Relaxed structures: amorphous Zr69Hf24Al7 oxynitride with 50% N

A learned potential made each cell by melting and quenching, and DFT then relaxed it at 0 K.

A cell of the glass, with its volume free (Al3Hf9N31O30Zr27), relaxed in r2SCAN+rVV10:
100
Lattice="10.949 0 0 0 10.949 0 0 0 10.949" pbc="T T T"
Zr 7.992 8.943 0.314
O 2.909 3.598 0.531
Al 2.42 5.301 0.572
O 1.507 8.099 0.591
N 9.176 10.611 0.689
Zr 10.398 3.996 0.95
N 1.132 0.087 0.99
N 3.89 6.298 1.078
N 8.729 2.603 1.202
O 9.876 8.079 1.301
N 6.543 10.369 1.296
Al 1.816 2.333 1.387
N 3.836 9.57 1.474
N 0.91 5.676 1.556
O 6.148 4.971 1.706
O 8.977 5.279 1.849
Zr 2.77 7.766 2.13
O 7.253 7.928 2.092
Zr 7.929 0.754 2.181
Zr 10.639 9.908 2.214
O 6.369 2.208 2.5
N 3.089 1.701 2.595
N 0.549 3.126 2.599
Zr 7.68 3.931 2.795
Hf 2.821 10.662 2.836
Zr 5.768 9.366 2.88
Zr 8.919 7.008 2.953
O 3.377 4.48 3.226
Zr 4.948 5.701 3.173
O 4.639 7.674 3.342
N 1.394 9.225 3.285
N 9.691 0.408 3.403
Zr 4.574 2.644 3.524
Hf 1.332 4.959 3.452
O 10.759 6.337 3.99
O 9.655 8.708 3.973
O 7.198 10.353 3.995
Hf 10.408 2.231 4.123
O 6.039 4.139 4.211
O 2.345 6.876 4.217
N 4.194 10.009 4.33
N 8.163 5.821 4.387
N 8.589 3.081 4.503
O 5.452 1.435 4.877
Zr 0.565 8.161 4.927
N 0.464 3.932 5.179
Zr 3.844 8.017 5.406
Zr 8.819 10.329 5.353
N 5.095 6.302 5.488
O 3.7 3.394 5.585
Zr 9.904 5.276 5.641
O 0.335 1.297 5.784
Hf 6.921 2.39 5.851
Hf 6.86 5.547 5.907
Hf 4.623 0.06 6.124
Zr 1.898 2.815 6.249
O 2.133 9.011 6.205
N 10.56 9.582 6.309
O 2.828 0.803 6.441
N 8.546 1.155 6.527
N 10.905 6.774 6.68
O 5.079 9.099 6.793
Zr 4.122 4.933 7.033
N 6.204 3.926 7.066
Zr 1.152 10.665 7.052
N 8.007 9.49 7.236
N 7.92 6.722 7.286
O 3.369 6.891 7.278
N 5.959 1.136 7.392
O 9.204 4.287 7.431
Zr 9.87 2.4 7.536
N 2.136 4.443 7.523
Zr 9.736 8.186 7.793
O 0.908 2.202 8.042
Zr 1.575 6.491 8.019
Zr 6.523 8.274 8.032
Hf 7.543 0.32 8.376
Hf 5.407 2.67 8.785
O 3.592 1.904 9.091
Zr 8.219 5.648 9.081
N 0.647 8.097 9.073
O 0.606 10.768 9.096
N 8.984 1.719 9.249
N 4.32 4.503 9.178
Zr 2.257 3.356 9.402
O 3.637 9.942 9.538
O 6.356 6.694 9.603
N 6.671 9.631 9.616
N 8.94 7.595 9.747
O 1.667 5.622 9.931
O 7.057 4.07 10.003
N 6.357 1.441 10.147
O 9.937 5.162 10.161
Zr 1.907 9.655 10.356
Al 7.807 2.516 10.534
Zr 10.578 0.924 10.561
Zr 5.336 5.408 10.724
Hf 10.842 6.995 10.724
Zr 5.229 10.688 10.669
N 0.664 2.68 10.787

A cell of the glass, with its volume free (Al3Hf10N31O32Zr27), relaxed in r2SCAN+rVV10:
103
Lattice="10.9424 0 0 0 10.9424 0 0 0 10.9424" pbc="T T T"
O 8.746 2.135 0.165
Zr 10.425 3.622 0.24
N 2.791 9.918 0.218
N 8.453 10.147 0.267
Zr 4.584 2.186 0.366
O 2.694 6.823 0.78
Hf 4.025 5.323 1.049
N 10.832 7.525 0.987
O 6.202 0.633 1.065
Zr 6.996 6.168 1.123
Zr 1.504 0.44 1.2
O 8.418 4.601 1.288
O 5.708 3.586 1.539
N 3.192 1.525 1.88
Hf 1.247 5.753 1.887
Zr 7.464 2.528 2.008
N 7.083 8.038 1.953
N 0.005 4.148 2.309
Hf 7.678 9.964 2.253
N 2.815 4.49 2.515
N 5.391 5.917 2.573
O 3.905 9.203 2.633
O 0.374 1.407 2.695
Al 9.323 4.836 2.818
Hf 10.53 8.084 2.875
Zr 4.552 0.289 3.007
O 8.409 0.902 2.968
O 0.784 9.835 3.048
Zr 5.435 7.9 3.257
Zr 1.702 2.93 3.408
N 5.968 2.012 3.572
O 8.312 3.606 3.588
N 1.238 7.077 3.616
Zr 4.94 3.888 3.665
N 9.398 6.44 3.682
O 9.124 9.43 3.66
N 6.257 10.18 3.854
Zr 2.378 8.885 4.033
Zr 10.225 0.43 4.229
O 3.155 0.064 4.372
Al 7.112 0.887 4.522
O 3.457 3.075 4.795
O 1.278 4.228 4.956
N 6.422 7.561 5.001
O 4.044 8.336 5.087
O 0.877 1.513 5.199
O 6.204 4.42 5.156
Hf 8.423 7.664 5.174
Zr 0.069 5.843 5.253
N 8.786 1.515 5.453
Zr 8.117 3.635 5.666
O 4.005 5.803 5.848
O 10.343 7.849 5.846
N 1.873 9.185 6.15
Zr 5.723 9.433 6.074
O 6.498 0.534 6.216
O 10.041 4.016 6.175
O 10.298 10.512 6.204
Zr 2.471 0.199 6.313
Zr 6.047 6.103 6.336
Hf 2.781 4.346 6.394
N 8.256 5.978 6.383
O 7.778 9.185 6.576
N 1.381 6.268 6.72
Hf 10.904 2.232 6.926
Hf 3.149 7.504 6.935
Zr 8.438 0.147 7.193
N 4.268 10.707 7.249
O 7.102 2.984 7.317
Zr 0.158 8.872 7.351
N 5.151 7.931 7.529
N 3.943 3.109 7.684
N 1.427 0.966 7.916
Zr 5.4 1.522 7.858
O 1.219 3.68 7.913
N 9.567 1.626 8.327
O 6.476 5.635 8.334
N 3.171 5.874 8.508
Zr 8.758 6.013 8.487
O 9.713 9.844 8.719
Zr 1.151 5.639 8.752
O 2.248 8.583 8.765
N 7.128 0.664 8.919
N 10.555 7.241 8.857
Zr 4.696 4.554 9.057
Hf 2.293 2.295 9.172
Hf 7.969 2.776 9.158
Zr 3.803 10.061 9.317
N 9.36 4.336 9.383
Zr 6.023 7.508 9.397
N 4.008 1.111 9.621
O 6.039 2.993 9.804
Zr 9.921 0.515 10.098
N 7.931 7.188 10.083
O 5.617 9.445 10.093
Zr 9.53 8.415 10.442
Al 6.836 10.72 10.476
N 3.505 3.752 10.577
N 0.696 1.881 10.728
N 5.424 6.098 10.695
O 0.856 5.045 10.775
Zr 1.668 8.373 10.778
O 0.221 10.006 10.929

A cell of the glass, with its volume free (Al2Hf9N30O30Zr27), relaxed in r2SCAN+rVV10:
98
Lattice="10.8229 0 0 0 10.8229 0 0 0 10.8229" pbc="T T T"
O 7.517 5.452 0.315
O 1.433 6.32 0.439
O 6.433 8.485 0.435
Zr 5.828 3.922 0.476
N 3.799 7.887 0.531
Zr 0.792 4.392 0.582
O 5.589 0.198 0.666
O 2.915 10.478 0.743
N 0.637 8.959 0.758
Zr 8.835 1.939 1.048
Hf 3.87 1.399 1.319
N 4.357 5.372 1.369
Al 10.078 7.936 1.419
O 2.163 2.63 1.489
N 9.991 3.526 1.683
Hf 7.408 9.875 1.702
N 10.609 0.811 1.914
N 7.285 3.258 1.938
Zr 2.347 8.789 1.968
Zr 8.351 4.973 2.081
O 9.953 6.343 2.127
Zr 5.325 7.291 2.108
O 4.841 2.978 2.259
O 9.12 9.056 2.326
O 7.773 0.798 2.595
O 1.402 4.803 2.608
Zr 3.327 4.217 2.914
Zr 0.522 2.544 2.984
N 6.969 6.172 3.169
N 6.513 8.831 3.159
N 4.48 0.745 3.364
O 0.897 7.928 3.357
N 3.928 8.138 3.386
Zr 6.399 2.044 3.455
N 1.956 10.185 3.531
Zr 10.672 10.335 3.629
Zr 0.304 6.019 3.976
N 2.41 2.931 4.361
O 4.539 5.044 4.375
Hf 5.242 9.869 4.354
O 10.369 4.063 4.496
Al 6.298 5.121 4.505
Hf 7.705 7.752 4.574
Hf 2.778 0.812 4.72
N 0.263 1.255 4.681
N 7.193 3.552 4.916
Zr 2.412 8.299 4.953
N 9.121 9.443 5.084
N 6.422 0.831 5.273
N 1.854 6.266 5.315
N 9.522 6.625 5.28
O 6.969 6.108 5.833
Zr 8.852 4.703 5.941
N 6.506 8.918 5.913
N 3.728 9.828 5.899
Zr 0.94 2.769 5.972
Hf 3.449 5.278 6.103
N 1.027 9.236 6.21
Hf 7.839 10.451 6.302
Zr 6.402 2.396 6.616
Zr 10.15 8.287 6.581
N 2.284 1.397 6.814
O 5.009 4.05 6.92
N 4.407 6.856 6.973
N 10.356 3.738 7.201
O 2.303 4.049 7.284
Zr 4.923 8.797 7.26
N 7.836 1.369 7.712
Zr 2.028 10.368 7.68
Zr 6.027 5.66 7.787
O 8.767 9.321 7.801
O 5.038 1.581 8
N 7.864 4.531 7.953
O 10.267 6.764 8.195
Hf 0.783 5.063 8.333
Zr 3.286 2.533 8.633
Zr 9.07 2.724 8.732
O 7.115 7.183 8.723
O 2.029 6.703 8.785
O 3.516 9.39 8.753
O 6.066 9.856 8.895
N 0.516 9.772 9.011
O 2.187 1.123 9.487
O 5.061 5.174 9.549
Zr 8.648 5.818 9.474
Zr 7.85 8.952 9.535
Hf 6.319 1.195 9.617
Zr 0.637 7.915 9.739
O 2.183 4.152 9.812
N 10.257 4.612 9.838
O 10.194 1.665 10.122
N 7.538 2.682 10.202
N 4.654 2.382 10.427
Zr 3.393 6.043 10.444
O 9.329 7.707 10.524
Zr 4.565 9.495 10.49
Zr 0.732 0.199 10.737
O 8.078 10.662 10.654

A cell of the glass, with its volume free (Al3Hf9N31O30Zr27), relaxed in r2SCAN+rVV10:
100
Lattice="10.8643 0 0 0 10.8643 0 0 0 10.8643" pbc="T T T"
Hf 10.021 7.092 0.054
Zr 2.13 1.275 0.178
O 3.513 5.59 0.617
Zr 10.482 4.093 0.772
Zr 5.188 4.208 0.784
Hf 7.296 6.927 0.983
N 3.347 8.173 1.041
Al 8.042 1.546 1.109
O 6.607 2.752 1.242
O 6.658 0.29 1.35
N 9.133 5.641 1.406
O 0.601 7.788 1.399
O 1.538 10.482 1.416
O 4.001 0.593 1.541
N 8.866 8.359 1.613
N 1.395 4.565 1.681
O 9.155 2.893 1.834
O 6.235 8.527 1.786
Zr 2.099 6.496 2.101
O 1.31 1.915 2.22
O 9.023 0.494 2.274
O 6.537 5.677 2.394
Zr 7.768 9.768 2.607
Zr 5.311 1.61 2.729
N 4.519 3.768 2.705
Hf 4.511 8.283 2.802
Zr 2.564 3.322 3.112
Zr 2.25 0.098 3.22
Zr 8.435 4.737 3.204
Zr 10.266 1.786 3.342
Zr 10.178 7.928 3.315
N 3.625 6.614 3.488
N 0.976 6.773 3.942
Hf 5.209 5.433 4.041
N 3.517 9.549 4.008
O 6.267 0.324 4.122
N 3.647 1.549 4.067
O 0.727 9.482 4.073
N 9.952 3.666 4.274
O 6.844 4.002 4.42
N 9.114 6.337 4.376
N 8.605 9.117 4.486
O 1.054 1.121 4.641
N 5.976 7.365 4.742
O 1.921 3.994 4.827
N 9.381 1.021 5.04
Al 7.834 7.478 5.107
Zr 0.178 5.295 5.246
Zr 2.218 8.134 5.163
Zr 4.509 10.848 5.502
Hf 0.005 10.486 5.844
O 4.662 4.756 5.914
Zr 7.807 10.83 5.929
Zr 9.3 2.762 6.178
Zr 1.95 2.461 6.355
Hf 6.427 3.708 6.407
O 2.363 6.379 6.423
N 3.688 9.113 6.573
O 6.11 9.98 6.582
N 7.266 1.879 6.709
Zr 5.447 8.062 6.667
N 0.277 3.856 6.82
N 1.012 8.871 6.777
O 7.634 7.547 6.94
N 3.582 1.088 7
N 8.083 4.598 7.105
N 0.851 0.869 7.253
Al 3.599 5.326 7.328
O 10.433 6.48 7.264
N 9.251 10.222 7.448
O 3.035 3.614 7.795
O 5.147 6.429 7.907
Zr 9.337 8.173 8.031
Hf 2.447 10.386 7.982
Hf 1.394 7.22 8.15
N 9.566 2.464 8.247
Zr 9.948 4.602 8.376
O 5.838 3.651 8.451
Zr 4.344 2.1 8.756
Zr 7.018 5.788 8.786
Hf 10.246 0.652 8.858
Zr 7.637 2.449 8.97
N 2.847 5.966 8.974
O 2.682 8.562 9.159
O 6.065 1.122 9.49
N 0.028 8.262 9.478
N 3.551 0.345 9.676
N 8.324 7.156 9.671
O 8.24 4.244 9.769
O 5.463 8.801 9.794
N 1.047 10.837 9.803
N 0.155 5.403 10.022
Zr 4.184 7.175 10.136
Zr 2.26 4.465 10.242
O 8.697 1.21 10.346
O 0.857 2.774 10.387
N 3.72 2.989 10.613
N 5.947 5.934 10.577
Zr 5.226 10.543 10.681
Zr 1.553 9.094 10.843

A cell of the glass, with its volume free (Al3Hf10N31O32Zr27), relaxed in r2SCAN+rVV10:
103
Lattice="11.0375 0 0 0 11.0375 0 0 0 11.0375" pbc="T T T"
Zr 10.957 3.284 0.119
O 4.179 0.983 0.273
N 6.705 2.902 0.301
Zr 5.62 4.67 0.605
N 1.97 9.376 0.574
O 0.832 1.441 0.651
O 7.852 10.766 0.684
Hf 3.106 7.607 0.757
O 9.827 7.341 0.9
Zr 6.322 0.931 1.012
O 5.162 6.737 0.991
O 0.209 4.814 1.398
O 8.226 5.409 1.531
Zr 8.92 9.246 1.475
Zr 3.389 10.601 1.584
O 9.641 2.447 1.695
N 10.697 10.29 1.672
Hf 7.964 3.454 2.372
N 1.983 6.905 2.353
Hf 10.999 1.15 2.532
O 5.236 11.02 2.488
Zr 9.951 6.145 2.614
O 7.154 8.501 2.567
N 3.754 8.842 2.633
N 5.997 4.471 2.715
Zr 1.021 8.928 2.697
O 7.138 1.695 2.796
Zr 1.725 4.764 2.823
Zr 6.66 6.518 2.87
O 1.934 0.044 3.04
O 10.192 8.093 3.199
N 1.207 2.777 3.294
N 8.646 10.383 3.587
Zr 5.523 9.453 3.754
O 3.474 5.034 4.085
N 0.37 5.366 4.136
N 8.295 6.406 4.088
Hf 3.248 7.373 4.129
Al 5.013 3.964 4.184
O 5.342 7.234 4.185
N 8.713 3.474 4.303
Zr 8.248 1.115 4.427
O 10.366 1.386 4.516
Zr 2.508 1.618 4.473
N 4.369 2.276 4.613
Zr 8.569 8.561 4.615
N 1.448 8.386 4.718
Hf 10.805 3.341 5.094
O 4.061 9.295 5.293
N 6.774 9.086 5.458
Zr 7.972 4.966 5.722
Zr 0.371 6.719 5.846
O 1.868 3.131 5.868
N 5.783 4.156 5.918
N 6.886 0.96 6.006
O 9.737 7.858 6.134
O 2.203 0.598 6.159
O 10.015 5.067 6.199
N 3.43 6.811 6.212
Zr 3.081 4.77 6.319
Zr 1.991 9.629 6.339
Zr 5.346 2.125 6.509
Zr 5.322 7.96 6.609
O 6.802 6.477 6.658
Al 7.074 10.332 6.76
O 0.142 10.254 6.991
N 10.746 2.616 7.18
N 1.351 5.484 7.327
O 1.011 8.036 7.46
N 8.677 10.238 7.591
O 8.113 4.345 7.76
Zr 1.858 2.223 7.896
Hf 10.167 0.772 7.987
Zr 5.939 5.136 7.998
Hf 10.148 8.733 8.006
O 3.166 9.201 8.032
N 6.026 9.562 8.129
N 3.886 1.228 8.233
N 3.723 4.071 8.211
Zr 10.572 4.588 8.206
Zr 2.702 7.108 8.287
O 6.157 2.92 8.444
N 4.911 6.931 8.447
O 9.896 6.705 8.746
O 0.943 0.767 9.018
Zr 4.483 10.367 9.099
N 8.904 1.36 9.482
Hf 7.94 3.096 9.536
N 1.191 3.576 9.502
Zr 7.878 10.344 9.564
Zr 4.693 2.33 9.721
Al 2.699 4.613 9.751
N 10.056 9.719 9.83
O 6.123 0.559 9.903
N 6.718 5.536 10.042
N 9.529 4.306 10.108
N 2.604 6.387 10.216
Hf 5.853 7.562 10.175
Zr 8.794 6.403 10.43
N 7.717 8.283 10.431
O 4.531 9.087 10.782
Hf 0.516 10.621 10.797
O 3.875 3.898 10.967

A cell of the glass, with its volume free (Al2Hf9N30O30Zr27), relaxed in r2SCAN+rVV10:
98
Lattice="10.8035 0 0 0 10.8035 0 0 0 10.8035" pbc="T T T"
Al 8.606 4.009 0.125
N 2.04 5.019 0.182
Hf 9.121 7.617 0.209
N 4.671 10.268 0.228
O 10.325 9.285 0.338
N 4.322 2.299 0.376
N 1.709 2.425 0.459
N 1.73 10.347 0.458
O 6.978 0.981 1.026
O 10.336 4.071 1.081
Zr 1.184 6.565 1.207
Zr 3.364 3.883 1.369
O 7.841 9.224 1.384
N 10.055 0.878 1.535
O 6.705 6.516 1.552
Zr 3.412 9.135 1.63
O 7.894 4.084 1.808
Zr 5.104 1.112 1.949
N 9.759 6.864 2.153
Hf 0.41 9.917 2.168
Zr 0.805 2.27 2.287
Zr 8.306 0.227 2.384
N 1.663 8.276 2.626
Zr 9.489 4.763 2.949
N 4.621 8.022 2.903
Hf 6.39 4.9 3.041
N 4.224 5.107 2.952
Zr 7.847 7.791 2.997
N 2.844 2.639 3.144
O 5.649 2.869 3.125
O 1.269 5.804 3.108
N 3.853 10.656 3.076
O 1.072 0.562 3.403
O 6.385 0.363 3.502
O 0.005 3.391 3.747
N 9.676 9.199 3.704
Zr 3.315 6.734 3.853
N 7.789 6.079 4.033
Zr 0.087 7.451 4.038
N 8.819 1.109 4.219
Al 4.06 3.687 4.296
Zr 5.151 9.394 4.31
N 8.288 3.645 4.492
Zr 2.737 0.949 4.567
Zr 6.945 2.088 4.648
O 7.139 8.96 4.587
O 5.62 4.521 5.124
O 1.761 7.417 5.326
Hf 10.008 2.411 5.35
N 10.306 5.907 5.475
Hf 8.613 10.169 5.488
O 4.173 2.297 5.564
O 2.867 4.795 5.605
N 4.406 7.583 5.634
O 1.615 10.025 5.758
Zr 8.404 5.204 5.926
O 4.12 10.372 5.854
N 1.353 2.023 6.051
N 7.102 0.87 6.36
Zr 1.256 5.775 6.564
Hf 2.89 8.688 6.583
O 9.798 0.719 6.698
Zr 5.156 5.813 6.739
O 8.734 8.789 6.899
O 9.061 3.348 6.952
Zr 2.831 3.16 7.126
N 7.097 6.12 7.23
Zr 0.936 0.337 7.294
Zr 5.311 0.62 7.387
O 2.058 7.202 7.911
Zr 7.138 8.117 7.862
Hf 8.253 1.745 8.119
N 4.348 4.414 8.069
N 1.542 4.48 8.214
N 5.855 9.733 8.331
O 3.723 1.767 8.398
N 2.791 9.805 8.473
O 0.067 9.936 8.684
N 4.98 7.009 8.782
N 6.394 1.605 8.883
O 1.047 1.592 9.01
N 8.624 0.199 9.396
Zr 3.181 5.842 9.38
Zr 5.26 3.181 9.535
Hf 4.316 8.845 9.474
O 9.475 2.787 9.817
Hf 1.241 8.788 9.788
N 7.429 8.083 9.877
Zr 0.675 3.649 10.003
O 6.997 4.055 10.047
Zr 2.896 0.953 10.237
O 0.157 7.066 10.237
Zr 6.927 10.352 10.242
Zr 10.372 0.584 10.292
Zr 6.483 6.099 10.339
O 8.634 5.744 10.429
N 2.883 7.713 10.736
O 4.681 5.015 10.757
